Relaxed surfaces of YHf2 (P6/mmm)

Miller indices refer to the conventional cell with roughly a = 5.1 Å, c = 3.3 Å. A slab's termination, or an adsorbate's site, needn't be the most stable one. Unless it was free, the lattice is the bulk crystal's, which may come from another functional.

A (10-11) slab (12 Hf and 6 Y atoms), relaxed in r2SCAN:
18
Lattice="5.1173 0 0 2.5586 5.5257 0 0 0 29.4175" pbc="T T F"
Hf 5.117 1.388 7.846
Y 2.559 3.585 8.026
Hf 2.559 0.331 8.576
Hf 5.117 3.363 10.256
Y 2.559 5.477 10.775
Hf 2.559 2.173 11.159
Hf 5.117 5.345 12.948
Y 5.117 1.984 13.376
Hf 2.559 4.148 13.834
Hf 2.559 1.766 15.583
Y 5.117 3.93 16.042
Hf 5.117 0.57 16.47
Hf 2.559 3.741 18.259
Y 2.559 0.437 18.643
Hf 5.117 2.551 19.161
Hf 5.117 0.057 20.841
Y 2.559 2.329 21.392
Hf 5.117 4.526 21.572

A (0001) slab (10 Hf and 5 Y atoms), relaxed in r2SCAN with the first 6 atoms held:
15
Lattice="5.1173 0 0 -2.5586 4.4317 0 0 0 30.1521" pbc="T T F"
Y 0 0 12.601
Hf 2.559 1.477 14.251
Hf 0 2.954 14.251
Y 0 0 15.901
Hf 2.559 1.477 17.551
Hf 0 2.954 17.551
Hf 2.559 1.477 7.86
Hf 0 2.954 7.86
Y 0 0 9.231
Hf 2.559 1.477 10.981
Hf 0 2.954 10.981
Y 0 0 19.216
Hf 2.559 1.477 20.8
Hf 0 2.954 20.8
Y 0 0 22.482

A (21-30) slab (36 Hf and 18 Y atoms), relaxed in r2SCAN:
54
Lattice="3.3005 0 0 0 27.078 0 0 0 30.3751" pbc="T T F"
Y 0.061 0.027 7.832
Hf 1.711 24.27 8.158
Hf 0.061 10.801 8.322
Hf 1.711 21.308 8.728
Hf 1.711 8.327 8.888
Y 0.061 4.914 9.337
Y 0.061 18.332 9.29
Hf 1.711 15.369 9.844
Hf 1.711 1.946 9.942
Hf 1.711 12.317 10.345
Hf 1.711 26.162 10.387
Y 0.061 23.206 10.868
Y 0.061 9.683 11.303
Hf 1.711 20.259 11.409
Hf 1.711 6.796 11.462
Hf 1.711 3.934 12.003
Hf 1.711 17.37 11.961
Y 0.061 14.478 12.592
Y 0.061 0.972 12.697
Hf 1.711 25.117 13.205
Hf 1.711 11.645 13.344
Hf 1.711 22.263 13.669
Hf 1.711 8.692 13.935
Y 0.061 19.314 14.202
Y 0.061 5.806 14.354
Hf 1.711 16.399 14.836
Hf 1.711 2.916 14.878
Hf 1.711 27.055 15.44
Hf 1.711 13.572 15.482
Y 0.061 24.165 15.964
Y 0.061 10.657 16.116
Hf 1.711 21.279 16.383
Hf 1.711 7.708 16.649
Hf 1.711 18.326 16.974
Hf 1.711 4.854 17.113
Y 0.061 1.922 17.621
Y 0.061 15.493 17.726
Hf 1.711 26.037 18.315
Hf 1.711 12.601 18.357
Hf 1.711 9.712 18.909
Hf 1.711 23.175 18.856
Y 0.061 20.288 19.015
Y 0.061 6.765 19.45
Hf 1.711 3.809 19.931
Hf 1.711 17.654 19.973
Hf 1.711 0.947 20.376
Hf 1.711 14.602 20.474
Y 0.061 11.639 21.028
Y 0.061 25.057 20.981
Hf 1.711 21.644 21.43
Hf 1.711 8.663 21.59
Hf 0.061 19.17 21.996
Hf 1.711 5.701 22.16
Y 0.061 2.866 22.486

A (30-31) slab (40 Hf and 20 Y atoms), relaxed in r2SCAN:
60
Lattice="5.1173 0 0 0 21.6959 0 0 0 28.7833" pbc="T T F"
Hf 0 2.311 7.785
Hf 2.559 0.224 8.206
Y 2.559 7.365 8.351
Y 0 18.588 8.381
Hf 2.559 3.224 8.803
Hf 0 5.209 8.993
Hf 0 13.642 9.094
Hf 2.559 16.23 9.078
Y 2.559 10.931 9.603
Y 0 21.522 9.923
Hf 0 8.609 10.192
Hf 2.559 19.547 10.186
Hf 0 16.021 10.601
Hf 2.559 5.215 10.716
Y 0 3.008 11.1
Y 2.559 13.871 11.139
Hf 2.559 0.955 11.413
Hf 2.559 8.268 11.488
Hf 0 11.787 11.538
Hf 0 18.955 11.663
Y 0 6.04 12.391
Y 2.559 16.861 12.418
Hf 0 0.309 13.047
Hf 2.559 11.158 12.991
Hf 2.559 3.852 13.163
Hf 0 14.703 13.166
Y 0 9.059 13.677
Y 2.559 19.908 13.685
Hf 2.559 6.976 14.273
Hf 0 17.79 14.329
Hf 0 3.298 14.455
Hf 2.559 14.111 14.51
Y 2.559 1.18 15.098
Y 0 12.029 15.106
Hf 0 6.385 15.617
Hf 2.559 17.235 15.62
Hf 0 20.779 15.736
Hf 2.559 9.93 15.792
Y 2.559 4.227 16.365
Y 0 15.047 16.392
Hf 0 2.133 17.121
Hf 0 9.301 17.245
Hf 2.559 12.819 17.295
Hf 2.559 20.133 17.37
Y 2.559 7.216 17.644
Y 0 18.08 17.683
Hf 2.559 15.872 18.068
Hf 0 5.066 18.182
Hf 2.559 1.54 18.598
Hf 0 12.478 18.591
Y 0 21.262 18.86
Y 2.559 10.156 19.18
Hf 2.559 4.857 19.705
Hf 0 7.445 19.689
Hf 0 15.878 19.79
Hf 2.559 17.863 19.98
Y 0 2.5 20.403
Y 2.559 13.722 20.432
Hf 2.559 20.863 20.577
Hf 0 18.776 20.998

A (20-21) slab (18 Hf and 9 Y atoms), relaxed in r2SCAN:
27
Lattice="5.1173 0 0 2.5586 7.9506 0 0 0 30.6307" pbc="T T F"
Hf 2.559 0.089 7.826
Y 2.559 5.176 7.949
Hf 5.117 2.701 8.244
Hf 2.559 2.245 9.693
Hf 5.117 5.786 9.903
Y 2.559 7.941 9.861
Hf 2.559 4.987 11.276
Y 5.117 2.742 11.67
Hf 2.559 0.506 11.996
Hf 2.559 7.669 13.213
Y 5.117 5.486 13.453
Hf 2.559 3.316 13.753
Hf 5.117 2.493 14.989
Y 2.559 0.27 15.315
Hf 2.559 5.997 15.642
Hf 5.117 5.175 16.877
Y 2.559 3.004 17.178
Hf 5.117 0.821 17.418
Hf 2.559 0.034 18.635
Y 2.559 5.749 18.961
Hf 5.117 3.504 19.355
Hf 2.559 2.704 20.728
Y 5.117 0.55 20.77
Hf 5.117 6.246 20.938
Hf 2.559 5.79 22.387
Y 5.117 3.314 22.682
Hf 2.559 0.45 22.805

A (11-20) slab (12 Hf and 6 Y atoms), relaxed in r2SCAN:
18
Lattice="3.3005 0 0 0 8.8633 0 0 0 28.0931" pbc="T T F"
Y 0 0 7.728
Hf 1.65 2.959 7.722
Hf 1.65 5.905 7.722
Hf 1.65 1.452 10.186
Y 0 4.432 10.188
Hf 1.65 7.411 10.186
Y 0 0 12.791
Hf 1.65 2.963 12.775
Hf 1.65 5.901 12.775
Hf 1.65 1.469 15.319
Y 0 4.432 15.302
Hf 1.65 7.394 15.319
Y 0 0 17.905
Hf 1.65 2.979 17.907
Hf 1.65 5.884 17.907
Hf 1.65 1.473 20.371
Y 0 4.432 20.365
Hf 1.65 7.39 20.371

A (11-21) slab (32 Hf and 16 Y atoms), relaxed in r2SCAN:
48
Lattice="6.0893 0 0 0.7226 12.1571 0 0 0 31.4772" pbc="T T F"
Hf 2.903 0.972 7.742
Hf 5.6 1.631 7.851
Y 2.097 4.056 8.662
Y 2.265 10.415 8.653
Hf 5.457 11.536 9.59
Hf 5.276 5.189 9.775
Hf 1.247 7.153 9.759
Hf 1.096 1.212 10.011
Y 4.29 8.325 10.603
Y 4.038 2.326 10.67
Hf 3.07 5.348 11.641
Hf 1.246 9.422 11.566
Hf 3.409 11.357 11.676
Hf 0.941 3.456 11.837
Y 6.05 6.507 12.729
Y 5.702 0.37 12.761
Hf 2.689 1.434 13.654
Hf 4.825 3.476 13.73
Hf 3.032 7.565 13.655
Hf 5.187 9.557 13.692
Y 2.141 10.642 14.745
Y 1.807 4.594 14.768
Hf 0.548 1.583 15.72
Hf 0.898 7.678 15.746
Hf 5.191 11.707 15.731
Hf 4.819 5.646 15.757
Y 3.56 2.635 16.709
Y 3.949 8.744 16.733
Hf 0.542 3.753 17.748
Hf 2.677 5.795 17.823
Hf 0.902 9.829 17.785
Hf 3.057 11.821 17.822
Y 5.406 0.722 18.748
Y 5.754 6.859 18.717
Hf 4.426 3.772 19.641
Hf 2.296 1.881 19.836
Hf 2.68 8.029 19.802
Hf 4.844 9.964 19.911
Y 1.329 4.902 20.807
Y 1.799 11.061 20.874
Hf 4.271 6.017 21.466
Hf 4.12 0.075 21.718
Hf 6.18 2.04 21.702
Hf 0.632 7.849 21.887
Y 3.27 3.173 22.815
Y 3.825 8.971 22.824
Hf 5.856 5.598 23.626
Hf 2.463 6.256 23.735

A (11-22) slab (20 Hf and 10 Y atoms), relaxed in r2SCAN:
30
Lattice="6.0893 0 0 0 8.8633 0 0 0 27.7813" pbc="T T F"
Y 0.042 0 7.693
Hf 3.067 1.39 7.817
Hf 3.067 7.473 7.817
Y 3.953 4.432 8.968
Hf 0.959 2.935 9.101
Hf 0.959 5.929 9.101
Hf 4.844 1.479 10.424
Hf 4.844 7.384 10.424
Y 1.742 0 10.467
Hf 2.695 2.978 11.78
Y 5.707 4.432 11.807
Hf 2.695 5.885 11.78
Y 3.593 0 13.208
Hf 0.553 1.488 13.205
Hf 0.553 7.375 13.205
Hf 4.453 2.944 14.577
Y 1.412 4.432 14.573
Hf 4.453 5.92 14.577
Y 5.388 0 15.974
Hf 2.31 1.453 16.002
Hf 2.31 7.41 16.002
Y 3.263 4.432 17.314
Hf 0.161 2.952 17.357
Hf 0.161 5.911 17.357
Hf 4.046 1.497 18.681
Hf 4.046 7.366 18.681
Y 1.052 0 18.813
Hf 1.938 3.042 19.964
Hf 1.938 5.822 19.964
Y 4.963 4.432 20.088

A (21-31) slab (20 Hf and 10 Y atoms), relaxed in r2SCAN:
30
Lattice="6.0893 0 0 1.4276 8.2293 0 0 0 29.2409" pbc="T T F"
Hf 4.896 0.386 7.695
Y 3.755 3.423 7.942
Hf 2.96 7.595 8.232
Hf 0.747 2.317 8.959
Y 5.797 5.88 9.351
Hf 3.178 0.802 9.987
Hf 2.721 5.168 10.477
Hf 4.857 3.22 11.029
Y 1.44 8.193 10.975
Hf 4.465 7.353 12.256
Y 1.747 2.395 12.357
Hf 6.655 5.486 12.601
Hf 4.797 1.573 13.592
Y 3.557 4.675 13.852
Hf 2.306 7.855 14.155
Hf 6.638 3.831 15.086
Y 5.388 7.011 15.388
Hf 2.72 1.884 15.649
Hf 2.289 6.199 16.639
Y 5.77 1.061 16.884
Hf 4.48 4.332 16.985
Hf 2.659 0.236 18.212
Y 1.415 3.492 18.266
Hf 6.223 6.517 18.764
Hf 4.339 2.655 19.254
Y 3.147 5.805 19.889
Hf 0.681 1.139 20.282
Hf 5.985 4.09 21.009
Y 3.762 0.033 21.299
Hf 2.621 3.07 21.546

A (10-12) slab (40 Hf and 20 Y atoms), relaxed in r2SCAN:
60
Lattice="5.1173 0 0 0 18.9158 0 0 0 30.765" pbc="T T F"
Y 0 18.777 7.792
Hf 0 3.183 8.323
Hf 0 12.929 8.495
Hf 2.559 2.011 8.809
Hf 2.559 11.717 8.879
Y 2.559 14.962 9.023
Y 2.559 5.299 9.127
Hf 2.559 8.719 9.782
Hf 2.559 18.181 9.85
Hf 0 7.287 10.286
Hf 0 16.716 10.293
Y 0 10.593 10.691
Y 0 1.096 10.816
Hf 0 4.482 11.205
Hf 0 13.971 11.314
Hf 2.559 3.128 11.76
Hf 2.559 12.647 11.787
Y 2.559 6.442 12.24
Y 2.559 15.935 12.321
Hf 2.559 9.807 12.778
Hf 2.559 0.362 12.877
Hf 0 8.421 13.297
Hf 0 17.876 13.374
Y 0 2.317 13.85
Y 0 11.759 13.83
Hf 0 5.655 14.31
Hf 0 15.117 14.378
Hf 2.559 4.266 14.835
Hf 2.559 13.731 14.879
Y 2.559 7.61 15.338
Y 2.559 17.065 15.427
Hf 2.559 1.492 15.93
Hf 2.559 10.943 15.886
Hf 0 9.558 16.387
Hf 0 0.103 16.455
Y 0 3.441 16.915
Y 0 12.916 16.935
Hf 0 6.799 17.391
Hf 0 16.253 17.468
Hf 2.559 5.397 17.888
Hf 2.559 14.868 17.987
Y 2.559 8.74 18.444
Y 2.559 18.233 18.524
Hf 2.559 2.631 19.005
Hf 2.559 12.028 18.978
Hf 0 10.703 19.451
Hf 0 1.276 19.56
Y 0 4.663 19.949
Y 0 14.082 20.074
Hf 0 7.958 20.472
Hf 0 17.387 20.479
Hf 2.559 6.494 20.915
Hf 2.559 15.956 20.983
Y 2.559 0.46 21.638
Y 2.559 9.713 21.742
Hf 2.559 12.957 21.886
Hf 2.559 3.747 21.956
Hf 0 11.745 22.27
Hf 0 2.576 22.442
Y 0 5.898 22.973
